Relaxed structures from a DFT study of H2O2 adsorbed on a free monolayer of h-BN

They can include metastable forms and reference structures, such as a clean host or a free molecule. Learned potentials proposed many of the starting structures, and made any amorphous part.

A slab (B25H2N25O2), relaxed in r2SCAN+rVV10 with the first atom held:
54
Lattice="12.5026 0 0 -6.2513 10.8276 0 0 0 17" pbc="T T F"
B 0 1.444 5.028
N 1.25 0.722 5.031
N 3.75 0.722 5.043
N 6.251 0.721 5.048
N 8.752 0.722 5.043
N 11.252 0.722 5.031
B 2.5 1.444 5.036
B 5 1.444 5.046
B 7.502 1.444 5.046
B 10.002 1.443 5.037
N 0 2.887 5.028
N 2.5 2.887 5.032
N 5.001 2.887 5.044
N 7.501 2.887 5.046
N 10.002 2.887 5.037
B -1.25 3.608 5.032
B 1.25 3.61 5.029
B 3.75 3.609 5.04
B 6.251 3.609 5.046
B 8.752 3.608 5.043
N -1.251 5.052 5.036
N 1.251 5.052 5.021
N 3.75 5.053 5.039
N 6.251 5.053 5.047
N 8.752 5.053 5.047
B -2.5 5.773 5.045
B 2.5 5.773 5.037
B 5 5.774 5.044
B 7.501 5.774 5.047
N 2.501 7.218 5.04
N 5.001 7.218 5.042
N 7.501 7.218 5.046
B -3.752 7.941 5.048
B 3.751 7.94 5.042
B 6.251 7.94 5.043
N -3.751 9.384 5.044
N 3.751 9.384 5.041
N 6.251 9.384 5.038
B -5.002 10.106 5.038
B -2.502 10.107 5.047
B 2.502 10.106 5.045
B 5.001 10.106 5.037
B 0.001 5.768 5.063
N -2.501 7.218 5.052
N 0 7.219 5.094
B -1.255 7.942 5.059
B 1.256 7.941 5.054
N -1.251 9.384 5.054
N 1.25 9.384 5.051
B 0 10.107 5.052
H 0.037 7.436 7.247
O 0.082 5.732 8.028
O 0.101 7.176 8.181
H -0.793 5.53 8.386

A slab (B25H2N25O2), relaxed in r2SCAN+rVV10 with the first atom held:
54
Lattice="12.5026 0 0 -6.2513 10.8276 0 0 0 17" pbc="T T F"
B 0 1.444 5.028
N 1.25 0.724 5.027
N 3.751 0.724 5.027
N 6.251 0.724 5.025
N 8.752 0.724 5.022
N 11.253 0.724 5.025
B 2.501 1.446 5.028
B 5.001 1.446 5.026
B 7.502 1.447 5.023
B 10.002 1.445 5.022
N 0 2.889 5.03
N 2.501 2.89 5.028
N 5.001 2.89 5.024
N 7.502 2.89 5.019
N 10.002 2.889 5.018
B -1.252 3.606 5.032
B 1.251 3.611 5.031
B 3.752 3.612 5.027
B 6.252 3.612 5.022
B 8.751 3.613 5.019
N 1.251 5.055 5.033
N 3.751 5.055 5.027
N 6.251 5.055 5.02
N 8.751 5.055 5.009
B -2.507 5.779 5.049
B 0.004 5.78 5.038
B 2.503 5.778 5.03
B 5.002 5.777 5.025
B 7.502 5.776 5.02
N -2.501 7.222 5.025
N 0 7.221 5.032
N 2.501 7.221 5.029
N 5.001 7.221 5.026
N 7.502 7.221 5.025
B -3.751 7.942 5.024
B -1.252 7.943 5.028
B 1.252 7.943 5.029
B 3.752 7.943 5.028
B 6.252 7.942 5.027
N -3.751 9.386 5.027
N -1.25 9.386 5.028
N 1.251 9.386 5.027
N 3.751 9.386 5.026
N 6.252 9.386 5.027
B -5.001 10.108 5.027
B -2.501 10.108 5.027
B 0 10.109 5.027
B 2.501 10.108 5.026
B 5.001 10.108 5.027
N -1.249 5.054 5.074
H -1.05 4.889 7.223
O -2.538 5.707 8.014
O -1.297 4.969 8.16
H -2.271 6.569 8.359

A slab (B25H2N25O2), relaxed in r2SCAN+rVV10 with the first atom held:
54
Lattice="12.5026 0 0 -6.2513 10.8276 0 0 0 17" pbc="T T F"
B 0 1.444 5.028
N 1.25 0.722 5.03
N 3.751 0.722 5.03
N 6.251 0.722 5.026
N 8.752 0.722 5.022
N 11.252 0.722 5.026
B 2.5 1.444 5.029
B 5.001 1.444 5.027
B 7.501 1.443 5.023
B 10.003 1.443 5.019
N 0 2.887 5.016
N 2.5 2.887 5.024
N 5.001 2.887 5.026
N 7.501 2.887 5.024
N 10.001 2.887 5.009
B -1.25 3.602 5.043
B 1.25 3.608 5.023
B 3.75 3.609 5.024
B 6.251 3.609 5.026
B 8.752 3.607 5.022
N 1.251 5.053 5.015
N 3.751 5.053 5.021
N 6.251 5.053 5.027
N 8.752 5.053 5.035
B -2.505 5.777 5.045
B 0.006 5.776 5.031
B 2.502 5.775 5.02
B 5.001 5.775 5.025
B 7.5 5.775 5.032
N -2.501 7.218 5.04
N 0 7.218 5.03
N 2.501 7.219 5.022
N 5.001 7.219 5.027
N 7.501 7.219 5.034
B -3.752 7.942 5.036
B -1.25 7.942 5.035
B 1.252 7.941 5.026
B 3.751 7.941 5.026
B 6.251 7.941 5.032
N -3.751 9.384 5.034
N -1.25 9.384 5.031
N 1.25 9.384 5.026
N 3.751 9.384 5.027
N 6.251 9.384 5.032
B -5.002 10.107 5.033
B -2.501 10.106 5.033
B 0 10.106 5.028
B 2.501 10.106 5.025
B 5.001 10.107 5.03
N -1.25 5.053 5.077
H -1.061 5.183 7.232
O -1.278 3.503 8.04
O -0.933 4.908 8.156
H 10.369 3.495 8.489

A slab (B25H2N25O2), relaxed in r2SCAN+rVV10 with the first atom held:
54
Lattice="12.5026 0 0 -6.2513 10.8276 0 0 0 17" pbc="T T F"
B 0 1.444 5.028
N 1.25 0.721 5.035
N 3.751 0.72 5.034
N 6.251 0.72 5.034
N 8.751 0.72 5.037
N 11.252 0.721 5.038
B 2.5 1.443 5.033
B 5 1.442 5.035
B 7.501 1.44 5.033
B 10.002 1.442 5.035
N 0 2.886 5.012
N 2.5 2.886 5.033
N 5.001 2.886 5.039
N 7.5 2.885 5.03
N 10.001 2.887 5.027
B -1.247 3.609 5.021
B 1.249 3.608 5.024
B 3.75 3.608 5.038
B 6.25 3.607 5.04
B 8.751 3.604 5.026
N -1.251 5.052 4.992
N 1.25 5.052 5.022
N 3.75 5.051 5.042
N 6.251 5.051 5.05
B -2.495 5.776 5.016
B 0 5.773 5.015
B 2.499 5.773 5.036
B 5 5.773 5.048
N -2.501 7.218 5.016
N 0 7.217 5.021
N 2.5 7.217 5.039
N 5.001 7.217 5.05
N 7.501 7.217 5.047
B -3.75 7.939 5.034
B -1.249 7.939 5.022
B 1.25 7.938 5.033
B 3.75 7.938 5.045
B 6.251 7.939 5.048
N -3.751 9.383 5.035
N -1.25 9.383 5.028
N 1.25 9.382 5.035
N 3.75 9.383 5.045
N 6.251 9.383 5.044
B -5.001 10.105 5.039
B -2.5 10.104 5.032
B 0 10.104 5.032
B 2.5 10.103 5.04
B 5.001 10.104 5.043
N 8.753 5.05 5.059
B 7.499 5.775 5.053
H 9.594 4.566 7.265
O -1.238 3.968 7.914
O -2.462 4.723 8.112
H -1.367 3.26 8.559
